Relaxed structures: Im-3m W(110) on R-3m B6P(01-12)

9 cells of W(110) on 2 of B6P(01-12), with [1-13] along [01-1-1]; the film is strained by +1.3% and −2.8% in the plane and +0.8% along its normal. The learned potential PET-MAD placed the film on the substrate, for up to three pairs of terminations. DFT then relaxed up to 6 Å on each side of the interface, with the rest of the substrate held and the rest of the film rigid, and the same atoms of each slab alone.

The interface (B120P20W54), relaxed in r2SCAN+rVV10:
194
Lattice="5.2341 0 0 0 11.9446 0 0 0 44.8" pbc="T T F"
B 3.919 2.99 6.865
B 3.919 8.962 6.865
B 0.073 2.178 6.978
B 0.073 3.8 6.982
B 0.073 8.15 6.978
B 0.073 9.772 6.982
P 2.77 0.001 7.228
P 2.77 5.973 7.228
B 3.846 1.516 7.736
B 3.847 4.459 7.74
B 3.846 7.489 7.736
B 3.847 10.431 7.74
B 1.209 2.989 8.066
B 1.209 8.961 8.066
B 2.893 2.987 8.235
B 2.893 8.96 8.235
B 0.225 1.544 8.552
B 0.223 4.431 8.556
B 0.225 7.517 8.552
B 0.223 10.403 8.556
P 1.273 0.001 8.876
P 1.273 5.973 8.876
B 3.979 2.048 9.442
B 3.976 3.923 9.445
B 3.979 8.02 9.442
B 3.976 9.895 9.445
B 0.233 2.986 9.568
B 0.233 8.958 9.568
B 2.067 0.001 10.601
B 2.067 5.973 10.601
B 3.546 0.944 10.703
B 3.545 5.028 10.704
B 3.546 6.916 10.703
B 3.545 11 10.704
P 1.085 2.984 11.285
P 1.085 8.957 11.285
B 2.08 1.395 11.637
B 2.08 4.577 11.637
B 2.08 7.367 11.637
B 2.08 10.55 11.637
B 4.621 0 11.921
B 4.621 5.972 11.921
B 1.106 0 12.121
B 1.106 5.972 12.121
B 3.647 1.395 12.405
B 3.647 4.577 12.405
B 3.647 7.367 12.405
B 3.647 10.55 12.405
P 4.639 2.986 12.758
P 4.639 8.958 12.758
B 2.176 0.938 13.343
B 2.176 5.035 13.343
B 2.176 6.91 13.343
B 2.176 11.007 13.343
B 3.671 0 13.454
B 3.671 5.972 13.454
B 0.229 2.986 14.479
B 0.229 8.958 14.479
B 1.724 2.049 14.591
B 1.724 3.924 14.591
B 1.724 8.021 14.591
B 1.724 9.896 14.591
P 4.496 0 15.175
P 4.496 5.972 15.175
B 0.253 1.591 15.528
B 0.253 4.381 15.528
B 0.253 7.564 15.528
B 0.253 10.353 15.528
B 2.794 2.986 15.812
B 2.794 8.958 15.812
B 4.513 2.986 16.012
B 4.513 8.958 16.012
B 1.82 1.591 16.297
B 1.82 4.381 16.297
B 1.82 7.564 16.297
B 1.82 10.353 16.297
P 2.812 0 16.649
P 2.812 5.972 16.649
B 0.349 2.049 17.234
B 0.349 3.924 17.234
B 0.349 8.021 17.234
B 0.349 9.896 17.234
B 1.845 2.986 17.346
B 1.845 8.958 17.346
B 3.636 0 18.37
B 3.636 5.972 18.37
B 5.131 0.938 18.482
B 5.131 5.035 18.482
B 5.131 6.91 18.482
B 5.131 11.007 18.482
P 2.669 2.986 19.066
P 2.669 8.958 19.066
B 3.66 1.395 19.419
B 3.66 4.577 19.419
B 3.66 7.367 19.419
B 3.66 10.55 19.419
B 0.967 0 19.704
B 0.967 5.972 19.704
B 2.686 0 19.903
B 2.686 5.972 19.903
B 5.227 1.395 20.188
B 5.227 4.577 20.188
B 5.227 7.367 20.188
B 5.227 10.55 20.188
P 0.995 2.985 20.539
P 0.988 8.961 20.543
B 3.768 0.936 21.113
B 3.764 5.04 21.139
B 3.757 6.905 21.137
B 3.762 11.008 21.129
B 0.022 0 21.22
B 0.031 5.971 21.246
B 1.852 2.976 22.246
B 1.823 8.966 22.259
B 3.349 2.038 22.359
B 3.335 3.925 22.406
B 3.294 8.016 22.397
B 3.311 9.903 22.393
P 0.869 0.001 22.902
P 0.831 5.963 22.989
B 1.886 1.543 23.258
B 1.844 4.366 23.346
B 1.81 7.566 23.331
B 1.845 10.391 23.291
B 4.409 2.952 23.563
B 4.354 8.955 23.592
B 0.88 2.943 23.717
B 0.831 8.994 23.756
B 3.494 1.523 24.06
B 3.374 7.546 24.134
B 3.435 10.399 24.125
B 3.435 4.353 24.155
P 4.426 5.976 24.597
P 4.557 11.912 24.583
B 1.976 1.962 24.904
B 1.917 3.757 24.994
B 1.827 8.157 24.987
B 1.875 9.979 24.997
B 3.489 2.886 25.144
B 3.492 8.994 25.136
W 1.018 11.767 26.66
W 0.507 9.1 26.825
W 3.965 1.207 26.853
W 2.224 5.13 26.939
W 5.186 6.433 26.881
W 2.866 7.729 26.942
W 3.385 10.499 26.862
W 1.638 2.526 26.973
W 4.589 3.832 26.954
W 1.976 9.821 29.05
W 2.545 0.517 29.081
W 0.209 1.828 29.099
W 3.14 3.183 29.139
W 3.743 5.844 29.149
W 1.413 7.165 29.143
W 4.324 8.497 29.106
W 4.889 11.14 29.054
W 0.826 4.525 29.154
W 3.442 10.482 31.343
W 1.111 11.802 31.342
W 4.009 1.18 31.354
W 1.688 2.509 31.369
W 4.6 3.836 31.377
W 2.273 5.17 31.38
W 5.181 6.506 31.372
W 2.857 7.838 31.36
W 0.53 9.161 31.356
W 2.57 0.528 33.615
W 0.244 1.855 33.615
W 3.152 3.183 33.615
W 0.825 4.51 33.615
W 3.733 5.837 33.615
W 1.407 7.164 33.615
W 4.315 8.491 33.615
W 1.989 9.818 33.615
W 4.896 11.146 33.615
W 4.028 1.192 35.857
W 1.702 2.519 35.857
W 4.61 3.846 35.857
W 2.283 5.173 35.857
W 5.191 6.501 35.857
W 2.865 7.828 35.857
W 0.539 9.155 35.857
W 3.446 10.482 35.857
W 1.12 11.809 35.857
W 2.579 0.528 38.024
W 0.253 1.855 38.024
W 3.161 3.182 38.024
W 0.835 4.509 38.024
W 3.743 5.836 38.024
W 1.416 7.163 38.024
W 4.324 8.491 38.024
W 1.998 9.818 38.024
W 4.906 11.145 38.024

The strained slab of Im-3m W(110) alone (W54), relaxed in r2SCAN+rVV10:
54
Lattice="5.2341 0 0 0 11.9446 0 0 0 25.6" pbc="T T F"
W 4.136 1.172 7.227
W 1.81 2.499 7.227
W 4.718 3.827 7.227
W 2.392 5.154 7.227
W 0.065 6.481 7.227
W 2.973 7.808 7.227
W 0.647 9.135 7.227
W 3.555 10.462 7.227
W 1.228 11.79 7.227
W 2.682 0.507 9.413
W 0.355 1.834 9.413
W 3.263 3.162 9.413
W 0.937 4.489 9.413
W 3.845 5.816 9.413
W 1.519 7.143 9.413
W 4.427 8.47 9.413
W 2.1 9.798 9.413
W 5.008 11.125 9.413
W 4.134 1.17 11.676
W 1.808 2.498 11.676
W 4.716 3.825 11.675
W 2.39 5.152 11.676
W 0.064 6.479 11.676
W 2.971 7.806 11.676
W 0.645 9.133 11.675
W 3.553 10.461 11.676
W 1.227 11.788 11.675
W 2.679 0.507 13.927
W 0.353 1.834 13.927
W 3.261 3.161 13.927
W 0.935 4.488 13.927
W 3.842 5.815 13.927
W 1.516 7.142 13.927
W 4.424 8.47 13.927
W 2.098 9.797 13.927
W 5.006 11.124 13.927
W 4.137 1.17 16.168
W 1.811 2.498 16.168
W 4.719 3.825 16.168
W 2.393 5.152 16.168
W 0.066 6.479 16.168
W 2.974 7.806 16.168
W 0.648 9.134 16.168
W 3.556 10.461 16.168
W 1.229 11.788 16.168
W 2.688 0.506 18.336
W 0.362 1.833 18.336
W 3.27 3.16 18.336
W 0.944 4.488 18.336
W 3.852 5.815 18.336
W 1.525 7.142 18.336
W 4.433 8.469 18.336
W 2.107 9.796 18.336
W 5.015 11.123 18.336
